Relaxed point defects in ErOF (P21/c)

Each is one defect in a periodic cell, named by the atoms that it adds and removes. Nearby atoms may have rearranged, and its site needn't be the most stable one. Unless it was free, the lattice is the bulk crystal's, which may come from another functional.

One interstitial Na atom (Er24F24NaO24, charge -1), loosely relaxed in r2SCAN:
73
Lattice="6.4668 -5.4249 -5.4393 6.4668 5.4249 -5.4393 3.6261 0 10.8781" pbc="T T T"
F 9.219 0.925 -7.305
Er 11.167 -0.135 -7.004
F 9.675 -1.739 -6.233
O 11.793 1.357 -5.517
O 6.692 -1.345 -5.37
O 12.192 -1.321 -5.417
O 6.654 4.1 -5.394
F 8.78 -3.701 -4.655
F 8.789 1.746 -4.604
Er 5.167 -2.562 -4.278
Er 10.72 -2.585 -4.311
Er 5.212 2.833 -4.303
Er 10.718 2.852 -4.294
Er 7.309 0.124 -3.871
Er 12.874 0.176 -3.883
F 9.268 -0.949 -3.556
O 11.358 1.382 -2.852
O 5.765 -4.063 -2.795
O 11.8 -1.476 -2.776
O 5.842 1.372 -2.763
O 6.212 -1.374 -2.673
O 6.193 4.06 -2.677
F 8.321 -4.434 -2.039
F 2.847 0.998 -1.874
F 8.345 0.939 -1.811
Er 10.503 -0.176 -1.679
Er 4.757 -0.134 -1.551
Er 15.625 -0.092 -1.524
Er 6.797 -2.884 -1.204
Er 6.79 2.618 -1.164
Er 12.397 2.448 -1.13
F 8.681 -1.714 -0.861
F 3.228 -1.743 -0.835
F 8.694 3.715 -0.769
O 10.661 1.332 -0.063
O 5.345 1.337 -0.035
O 11.072 -1.442 0.077
O 5.766 -1.337 0.071
Na 8.716 0.142 0.215
F 7.958 -3.922 0.454
F 7.749 1.837 0.947
F 13.146 2.062 1.102
Er 9.707 -2.733 1.23
Er 9.79 2.911 1.21
Er 11.894 0.106 1.421
Er 0.791 0.142 1.53
Er 6.193 0.124 1.683
F 2.707 -1.012 1.896
F 8.19 -0.99 1.898
F 8.301 4.52 1.904
F 13.742 -1.076 1.972
O 10.353 1.342 2.639
O 10.442 -4.116 2.699
O 4.773 1.369 2.708
O 5.187 -1.399 2.809
O 10.726 -1.405 2.763
O 10.766 4.059 2.805
F 7.72 -3.703 2.914
F 7.284 0.844 3.574
Er 3.749 -0.161 3.935
Er 9.313 -0.15 3.893
Er 11.375 -2.859 4.269
Er 5.881 2.606 4.319
Er 11.36 2.569 4.255
F 8.032 3.261 4.418
F 7.766 -1.68 4.717
O 9.87 -4.054 5.379
O 4.41 1.293 5.423
O 9.942 1.313 5.4
O 4.787 -1.375 5.512
F 6.889 1.757 6.288
Er 5.414 0.096 7.02
F 7.385 -0.878 7.373

One interstitial Na atom (Er24F24NaO24, atomic moments summing to 0.6 μB), loosely relaxed in r2SCAN:
73
Lattice="6.4668 -5.4249 -5.4393 6.4668 5.4249 -5.4393 3.6261 0 10.8781" pbc="T T T"
F 9.223 0.945 -7.36
Er 11.169 -0.127 -7.03
F 9.68 -1.734 -6.259
O 11.795 1.354 -5.535
O 6.696 -1.339 -5.383
O 12.182 -1.323 -5.428
O 6.674 4.085 -5.393
F 8.785 -3.692 -4.651
F 8.795 1.727 -4.621
Er 5.194 -2.557 -4.285
Er 10.723 -2.578 -4.312
Er 5.211 2.842 -4.297
Er 10.719 2.847 -4.301
Er 7.304 0.131 -3.877
Er 12.856 0.159 -3.939
F 9.27 -0.957 -3.548
O 11.377 1.365 -2.855
O 5.785 -4.055 -2.802
O 5.835 1.37 -2.771
O 6.221 -1.368 -2.673
O 11.835 -1.447 -2.75
O 6.19 4.061 -2.683
F 8.309 -4.446 -1.971
F 2.84 0.996 -1.897
F 8.344 0.932 -1.814
Er 10.471 -0.175 -1.688
Er 4.751 -0.137 -1.556
Er 15.725 -0.11 -1.554
Er 6.803 -2.868 -1.198
Er 6.782 2.609 -1.172
Er 12.342 2.471 -1.124
F 3.228 -1.745 -0.823
F 8.715 -1.707 -0.83
F 8.687 3.717 -0.759
O 10.64 1.337 -0.06
O 11.144 -1.426 0.05
O 5.334 1.337 -0.039
O 5.759 -1.335 0.071
Na 8.712 0.156 0.242
F 7.915 -3.804 0.604
F 7.734 1.842 0.942
F 13.25 1.923 0.961
Er 9.764 -2.69 1.191
Er 9.772 2.918 1.208
Er 0.806 0.14 1.537
Er 11.861 0.126 1.456
Er 6.189 0.125 1.669
F 2.716 -1.01 1.912
F 8.188 -1.013 1.911
F 13.769 -1.003 1.886
F 8.287 4.494 1.92
O 10.34 1.353 2.638
O 10.441 -4.094 2.68
O 10.743 -1.387 2.748
O 4.766 1.366 2.699
O 5.19 -1.403 2.812
O 10.779 4.064 2.804
F 7.622 -4.061 3.195
F 7.317 0.908 3.549
Er 3.739 -0.173 3.926
Er 9.306 -0.152 3.891
Er 11.385 -2.85 4.268
Er 5.86 2.556 4.3
Er 11.373 2.562 4.265
F 7.872 3.537 4.55
F 7.768 -1.702 4.673
O 9.884 -4.067 5.374
O 4.402 1.288 5.411
O 9.92 1.326 5.386
O 4.786 -1.375 5.518
F 6.902 1.73 6.256
Er 5.426 0.104 7.012
F 7.361 -0.94 7.375

One interstitial Na atom (Er48F48NaO48, charge +1), relaxed in r2SCAN:
145
Lattice="-4.573 10.8498 -5.4389 -4.573 -10.8498 -5.4389 -7.4137 0 10.8784" pbc="T T T"
Er -8.342 0.133 -9.313
O -9.819 1.366 -8.216
O -9.417 -1.372 -8.102
F -7.299 -4.424 -7.359
F -7.293 1.003 -7.364
Er -10.897 -0.141 -6.999
Er -8.821 -2.847 -6.595
Er -8.829 2.569 -6.596
F -6.894 -1.718 -6.232
F -6.914 3.719 -6.231
O -4.774 -9.51 -5.504
O -4.772 -4.076 -5.489
O -10.308 1.338 -5.492
O -4.791 1.35 -5.478
O -4.771 6.774 -5.5
O -9.904 -1.344 -5.379
F -7.779 -3.716 -4.641
F -7.793 1.722 -4.635
F -7.777 7.141 -4.639
Er -5.846 -8 -4.279
Er -11.374 -2.578 -4.276
Er -5.873 -2.587 -4.277
Er -11.384 2.842 -4.277
Er -5.882 2.872 -4.28
Er -5.849 8.269 -4.278
Er -9.293 -5.288 -3.873
Er -3.775 -5.295 -3.876
Er -9.309 0.137 -3.874
Er -9.295 5.545 -3.877
Er -3.778 5.572 -3.878
Er -3.918 0.148 -3.796
F -7.375 -6.431 -3.519
F -12.914 -1.004 -3.517
F -7.395 -0.994 -3.511
F -7.381 4.431 -3.505
O -10.77 -4.06 -2.77
O -5.249 -4.061 -2.775
O -10.791 1.366 -2.768
O -5.333 1.39 -2.751
O -5.25 6.793 -2.772
O -4.853 -6.797 -2.662
O -10.391 -1.369 -2.656
O -10.374 4.042 -2.658
O -4.853 4.058 -2.668
O -4.917 -1.375 -2.643
F -8.252 -4.433 -1.916
F -2.719 -4.413 -1.936
F -2.783 0.946 -1.899
F -13.8 0.979 -1.937
F -8.286 0.98 -1.893
F -8.248 6.409 -1.917
Er -6.333 -5.574 -1.563
Er -6.326 5.29 -1.555
Er -11.859 -0.138 -1.549
Er -6.379 -0.14 -1.527
Er -4.252 -2.859 -1.16
Er -9.775 -2.848 -1.157
Er -9.776 2.565 -1.151
Er -4.257 2.587 -1.16
F -7.857 -7.156 -0.797
F -13.372 -1.716 -0.795
F -7.858 -1.724 -0.777
F -2.333 -1.718 -0.798
F -7.851 3.697 -0.783
F -2.316 3.695 -0.818
F -7.85 9.13 -0.793
O -5.714 -4.095 -0.058
O -5.715 1.341 -0.057
O -11.22 6.746 -0.05
O -5.723 6.766 -0.051
O -11.242 -4.081 -0.046
O -5.326 -1.347 0.045
O -11.242 1.332 -0.039
O -10.822 -6.76 0.062
O -5.338 -6.776 0.059
O -10.849 -1.342 0.07
O -10.851 4.067 0.066
O -5.323 4.083 0.056
F -8.759 -9.135 0.792
F -14.247 -3.697 0.796
F -8.714 -3.704 0.802
F -14.241 1.709 0.787
F -3.185 1.72 0.779
F -8.721 7.134 0.802
F -8.717 1.708 0.85
Er -6.775 -2.609 1.14
Er -6.787 2.854 1.149
Er -12.326 -2.573 1.168
Er -12.327 2.836 1.167
Er -4.653 0.135 1.503
Er -10.22 -5.264 1.567
Er -10.241 0.124 1.569
Er -10.223 5.533 1.567
F -8.32 -6.423 1.931
F -13.831 -0.986 1.927
F -8.281 -0.995 1.916
F -2.767 -0.988 1.905
F -13.836 4.431 1.922
F -8.315 4.413 1.937
O -6.132 1.361 2.624
O -11.706 -4.051 2.672
O -6.194 -4.068 2.671
O -5.697 -1.411 2.726
O -11.69 1.369 2.681
O -11.694 6.774 2.67
O -11.301 -6.782 2.784
O -11.316 -1.368 2.789
O -5.801 4.044 2.78
O -11.326 4.052 2.78
F -9.179 -4.41 3.523
F -3.674 0.984 3.517
F -9.192 6.408 3.526
Er -7.129 -0.181 3.71
F -9.185 0.902 3.672
Er -7.272 -5.581 3.881
Er -12.792 -5.55 3.891
Er -12.795 -0.134 3.888
Er -12.802 5.291 3.884
Er -7.266 5.293 3.882
Er -10.718 -8.282 4.277
Er -10.72 -2.852 4.286
Er -5.169 -2.881 4.28
Er -10.739 2.606 4.291
Er -5.195 2.573 4.277
Er -10.712 8.004 4.28
F -8.794 -7.158 4.64
F -8.785 3.684 4.648
F -8.785 -1.687 4.651
O -6.746 1.323 5.349
O -11.787 -6.772 5.493
O -11.787 -1.331 5.517
O -6.298 -1.341 5.459
O -11.808 4.093 5.495
O -11.791 9.508 5.49
Na -8.702 0.188 5.766
F -9.655 -3.709 6.231
F -9.762 1.851 6.374
Er -7.72 -2.655 6.604
Er -7.725 2.942 6.621
Er -5.67 0.129 6.989
F -9.332 -1.006 7.368
F -9.242 4.479 7.353
O -7.192 1.358 8.058
O -6.776 -1.372 8.19
Er -8.235 -0.142 9.343
